Relaxed crystal structures

Gd2MgMnO6 (R-3), relaxed in r2SCAN+U:
{"group": "R-3", "cell": {"a": 5.447, "c": 12.881}, "sites": [["Gd", "6c", 0, 0, 0.254], ["Mg", "3a", 0, 0, 0], ["Mn", "3b", 0, 0, 0.5], ["O", "18f", 0.017, 0.4253, 0.2495]]}

MnTaO3F (Cc), relaxed in HSE06:
{"group": "Cc", "cell": {"a": 6.392, "b": 9.527, "c": 5.802, "beta": 123.92}, "sites": [["Mn", "4a", 0, 0.8575, 0], ["Ta", "4a", 0.5313, 0.8736, 0.0448], ["F", "4a", 0.182, 0.024, 0.2967], ["O", "4a", 0.8688, 0.7171, 0.6851], ["O", "4a", 0.6353, 0.0286, 0.3008], ["O", "4a", 0.3366, 0.7278, 0.7115]]}

MnVO(PO4) (C2/c), relaxed in r2SCAN+U:
{"group": "C2/c", "cell": {"a": 7.604, "b": 7.791, "c": 7.245, "beta": 121.75}, "sites": [["V", "4a", 0, 0, 0], ["Mn", "4d", 0.25, 0.25, 0.5], ["P", "4e", 0, 0.6296, 0.25], ["O", "4e", 0, 0.0995, 0.25], ["O", "8f", 0.8109, 0.5092, 0.1385], ["O", "8f", 0.5224, 0.2438, 0.091]]}

MnTiO(PO4) (C2/c), relaxed in r2SCAN:
{"group": "C2/c", "cell": {"a": 7.671, "b": 7.71, "c": 7.333, "beta": 120.82}, "sites": [["Ti", "4a", 0, 0, 0], ["Mn", "4d", 0.25, 0.25, 0.5], ["P", "4e", 0, 0.6268, 0.25], ["O", "4e", 0, 0.0951, 0.25], ["O", "8f", 0.8132, 0.5082, 0.137], ["O", "8f", 0.5258, 0.2434, 0.0953]]}

MnCrO(AsO4) (C2/c), relaxed in r2SCAN:
{"group": "C2/c", "cell": {"a": 7.816, "b": 7.89, "c": 7.329, "beta": 123.05}, "sites": [["Cr", "4a", 0, 0, 0], ["Mn", "4d", 0.25, 0.25, 0.5], ["As", "4e", 0, 0.6312, 0.25], ["O", "4e", 0, 0.0959, 0.25], ["O", "8f", 0.8019, 0.4953, 0.1464], ["O", "8f", 0.5105, 0.2526, 0.067]]}

Mn(SO4)F (C2/c), relaxed in r2SCAN:
{"group": "C2/c", "cell": {"a": 7.013, "b": 7.763, "c": 7.08, "beta": 116.32}, "sites": [["Mn", "4a", 0, 0, 0], ["S", "4e", 0, 0.6711, 0.25], ["F", "4e", 0, 0.0925, 0.25], ["O", "8f", 0.8266, 0.5665, 0.1005], ["O", "8f", 0.5895, 0.2837, 0.1359]]}

MnVO(AsO4) (C2/c), relaxed in r2SCAN:
{"group": "C2/c", "cell": {"a": 7.792, "b": 7.98, "c": 7.328, "beta": 122.1}, "sites": [["V", "4a", 0, 0, 0], ["Mn", "4d", 0.25, 0.25, 0.5], ["As", "4e", 0, 0.6269, 0.25], ["O", "4e", 0, 0.0946, 0.25], ["O", "8f", 0.8017, 0.493, 0.145], ["O", "8f", 0.5133, 0.2461, 0.0686]]}
